Relaxed structures: Pm-3m Pd3Sn(100) on Pnma SrZrO3(010)

2 cells of Pd3Sn(100) on 1 of SrZrO3(010), with [01-1] along [001]; the film is strained by +3.2% and +2.4% in the plane and −3.2% along its normal. The learned potential PET-MAD placed the film on the substrate, for up to three pairs of terminations. DFT then relaxed up to 6 Å on each side of the interface, with the rest of the substrate held and the rest of the film rigid, and the same atoms of each slab alone.

The interface (30 O, 18 Pd, 6 Sn, 10 Sr and 10 Zr atoms), relaxed in r2SCAN+rVV10:
74
Lattice="5.782 0 0 0 5.8258 0 0 0 43.2" pbc="T T F"
O 3.272 2.736 6.568
O 5.402 5.648 6.567
Sr 3.007 0.238 6.712
Sr 5.671 3.154 6.716
O 1.163 1.737 8.314
O 1.73 4.651 8.313
Zr 0.014 0.02 8.568
Zr 2.879 2.931 8.568
O 4.058 1.171 8.869
O 4.616 4.085 8.87
O 0.414 0.118 10.665
Sr 5.761 2.729 10.679
O 2.478 3.032 10.665
Sr 2.914 5.641 10.678
O 4.118 1.238 12.39
O 4.555 4.151 12.39
Zr 0 0 12.703
Zr 2.891 2.913 12.703
O 1.227 1.675 13.016
O 1.664 4.588 13.016
Sr 2.855 0.178 14.754
O 3.312 2.806 14.754
Sr 0.036 3.091 14.754
O 5.361 5.718 14.754
O 1.227 1.675 16.491
O 1.664 4.588 16.491
Zr 0 0 16.804
Zr 2.891 2.913 16.804
O 4.118 1.238 17.117
O 4.555 4.151 17.117
O 0.42 0.107 18.855
Sr 5.746 2.735 18.855
O 2.47 3.02 18.855
Sr 2.927 5.648 18.855
O 4.117 1.238 20.602
O 4.556 4.151 20.602
Zr 2.878 2.903 20.895
Zr 0.012 5.816 20.895
O 1.212 1.691 21.198
O 1.679 4.604 21.198
O 3.255 2.845 22.95
O 5.418 5.76 22.95
Sr 2.878 0.122 23.003
Sr 0.011 3.035 23.002
O 1.349 1.55 24.659
O 1.541 4.463 24.66
Zr 5.772 0.02 24.96
Zr 2.9 2.932 24.96
O 4.191 1.313 25.053
O 4.48 4.227 25.052
Pd 1.439 1.474 27.124
Pd 1.45 4.388 27.121
Pd 4.323 1.452 27.237
Pd 4.348 4.365 27.236
Sn 2.844 0.001 28.938
Sn 0.045 2.915 28.938
Pd 0.033 0.006 29.118
Pd 2.856 2.921 29.118
Pd 4.334 1.462 30.949
Pd 1.447 1.461 30.996
Pd 1.442 4.374 30.997
Pd 4.337 4.375 30.95
Sn 2.891 0.003 32.835
Sn 0 2.915 32.835
Pd 5.78 0.007 32.875
Pd 2.889 2.92 32.875
Pd 1.447 1.461 34.795
Pd 4.335 1.461 34.794
Pd 1.444 4.374 34.794
Pd 4.338 4.374 34.795
Pd 0.004 0.01 36.672
Sn 2.891 0.002 36.653
Sn 0 2.915 36.653
Pd 2.895 2.923 36.672

The strained slab of Pm-3m Pd3Sn(100) alone (18 Pd and 6 Sn atoms), relaxed in r2SCAN+rVV10:
24
Lattice="5.782 0 0 0 5.8258 0 0 0 23.04" pbc="T T F"
Pd 1.443 1.461 6.792
Pd 4.333 1.461 6.792
Pd 1.442 4.374 6.792
Pd 4.334 4.374 6.792
Sn 2.888 0.004 8.534
Sn 5.779 2.917 8.534
Pd 5.779 0.005 8.656
Pd 2.888 2.918 8.656
Pd 1.443 1.46 10.543
Pd 4.332 1.461 10.543
Pd 1.441 4.374 10.543
Pd 4.334 4.373 10.543
Sn 2.888 0.001 12.405
Pd 5.777 0.006 12.445
Pd 2.886 2.919 12.445
Sn 5.779 2.914 12.405
Pd 1.444 1.46 14.364
Pd 4.332 1.46 14.363
Pd 1.441 4.373 14.363
Pd 4.335 4.373 14.364
Pd 0.001 0.009 16.241
Sn 2.888 0.001 16.222
Pd 2.892 2.922 16.241
Sn 5.779 2.914 16.222

The interface (30 O, 18 Pd, 6 Sn, 10 Sr and 10 Zr atoms), relaxed in r2SCAN+rVV10:
74
Lattice="5.782 0 0 0 5.8258 0 0 0 44.8" pbc="T T F"
O 4.189 1.306 7.143
O 4.484 4.22 7.137
Zr 5.714 0.023 7.415
Zr 2.957 2.938 7.415
O 1.35 1.535 7.638
O 1.542 4.449 7.639
Sr 2.829 0.134 9.258
Sr 0.061 3.045 9.257
O 3.302 2.832 9.368
O 5.373 5.742 9.368
O 1.225 1.672 11.095
O 1.665 4.585 11.096
Zr 2.884 2.901 11.426
Zr 0.005 5.813 11.427
O 4.118 1.238 11.726
O 4.555 4.151 11.726
O 0.42 0.107 13.463
Sr 5.746 2.735 13.463
O 2.47 3.02 13.463
Sr 2.927 5.648 13.463
O 4.118 1.238 15.201
O 4.555 4.151 15.201
Zr 0 0 15.514
Zr 2.891 2.913 15.514
O 1.227 1.675 15.827
O 1.664 4.588 15.827
Sr 2.855 0.178 17.565
O 3.312 2.806 17.565
Sr 0.036 3.091 17.565
O 5.361 5.718 17.565
O 1.227 1.675 19.303
O 1.664 4.588 19.303
Zr 0 0 19.616
Zr 2.891 2.913 19.616
O 4.118 1.238 19.929
O 4.555 4.151 19.929
Sr 5.76 2.734 21.647
Sr 2.921 5.647 21.649
O 0.414 0.102 21.664
O 2.487 3.016 21.664
O 4.106 1.213 23.434
O 4.584 4.129 23.442
Zr 0.021 0.016 23.734
Zr 2.888 2.927 23.733
O 1.204 1.708 23.964
O 1.706 4.62 23.969
Sr 2.962 0.214 25.585
Sr 5.726 3.125 25.577
O 3.25 2.744 25.762
O 5.465 5.685 25.773
Pd 2.972 2.598 27.988
Pd 0.114 5.421 27.971
Pd 0.107 2.45 28.315
Pd 2.994 5.393 28.331
Sn 1.573 1.052 29.955
Sn 4.467 3.956 29.957
Pd 4.408 1.063 30.074
Pd 1.496 3.982 30.055
Pd 2.967 2.531 31.928
Pd 0.082 5.436 31.938
Pd 0.088 2.51 31.958
Pd 2.972 5.42 31.951
Sn 1.527 1.058 33.814
Sn 4.418 3.971 33.814
Pd 4.416 1.063 33.854
Pd 1.525 3.976 33.854
Pd 0.084 2.517 35.774
Pd 2.971 2.517 35.773
Pd 0.08 5.43 35.773
Pd 2.975 5.43 35.774
Sn 1.528 1.058 37.632
Sn 4.418 3.97 37.632
Pd 4.422 1.066 37.651
Pd 1.531 3.979 37.651

The interface (30 O, 18 Pd, 6 Sn, 10 Sr and 10 Zr atoms), relaxed in r2SCAN+rVV10:
74
Lattice="5.782 0 0 0 5.8258 0 0 0 44.8" pbc="T T F"
O 3.272 2.736 7.254
O 5.402 5.648 7.253
Sr 3.007 0.238 7.398
Sr 5.671 3.154 7.402
O 1.163 1.737 9.001
O 1.73 4.651 8.999
Zr 0.014 0.02 9.254
Zr 2.879 2.931 9.255
O 4.058 1.171 9.555
O 4.616 4.085 9.556
O 0.414 0.118 11.351
Sr 5.761 2.729 11.365
O 2.478 3.032 11.351
Sr 2.914 5.641 11.364
O 4.118 1.238 13.076
O 4.555 4.151 13.076
Zr 0 0 13.389
Zr 2.891 2.913 13.389
O 1.227 1.675 13.702
O 1.664 4.588 13.702
Sr 2.855 0.178 15.44
O 3.312 2.806 15.44
Sr 0.036 3.091 15.44
O 5.361 5.718 15.44
O 1.227 1.675 17.178
O 1.664 4.588 17.178
Zr 0 0 17.491
Zr 2.891 2.913 17.491
O 4.118 1.238 17.803
O 4.555 4.151 17.803
O 0.42 0.107 19.541
Sr 5.746 2.735 19.541
O 2.47 3.02 19.541
Sr 2.927 5.648 19.541
O 4.548 4.158 21.25
O 4.111 1.236 21.355
Zr 2.87 2.899 21.581
Zr 0.018 5.803 21.579
O 1.684 4.614 21.833
O 1.202 1.698 21.89
O 3.255 3.062 23.638
O 5.431 5.628 23.642
Sr 5.774 3.021 23.694
Sr 2.916 5.816 23.684
O 1.433 1.481 25.11
O 1.475 4.396 25.469
Zr 0.038 0.053 25.624
O 4.319 1.436 25.64
Zr 2.874 2.884 25.626
O 4.371 4.347 25.902
Pd 4.346 1.447 27.915
Pd 1.465 4.378 27.894
Sn 4.353 4.369 28.153
Sn 1.457 1.458 28.286
Pd 0 2.929 29.946
Pd 2.921 2.932 29.942
Pd 5.777 5.809 29.948
Pd 2.915 5.813 29.954
Pd 4.351 1.46 31.824
Pd 1.458 4.367 31.827
Sn 1.458 1.457 31.954
Sn 4.348 4.37 32.002
Pd 2.903 0.002 33.795
Pd 0.012 2.915 33.795
Pd 2.903 2.912 33.795
Pd 0.012 5.824 33.795
Pd 4.353 1.457 35.676
Pd 1.462 4.37 35.676
Sn 1.458 1.453 35.765
Sn 4.349 4.366 35.765
Pd 2.91 0.001 37.52
Pd 0.019 2.914 37.52
Pd 2.905 2.91 37.521
Pd 0.014 5.823 37.521

The strained slab of Pm-3m Pd3Sn(100) alone (18 Pd and 6 Sn atoms), relaxed in r2SCAN+rVV10:
24
Lattice="5.782 0 0 0 5.8258 0 0 0 23.04" pbc="T T F"
Pd 4.346 1.446 6.783
Pd 1.455 4.359 6.783
Sn 1.455 1.445 6.876
Sn 4.346 4.358 6.876
Pd 0.01 2.902 8.687
Pd 2.9 2.902 8.687
Pd 0.009 5.814 8.687
Pd 2.901 5.815 8.687
Pd 4.346 1.446 10.553
Pd 1.456 4.358 10.553
Sn 1.454 1.445 10.697
Sn 4.345 4.358 10.697
Pd 0.009 2.904 12.515
Pd 2.9 2.9 12.516
Pd 0.009 5.813 12.516
Pd 2.9 5.817 12.515
Pd 4.349 1.446 14.396
Pd 1.458 4.359 14.396
Sn 1.455 1.442 14.486
Sn 4.346 4.355 14.486
Pd 0.015 2.902 16.241
Pd 2.901 2.899 16.241
Pd 0.01 5.812 16.241
Pd 2.906 5.815 16.241
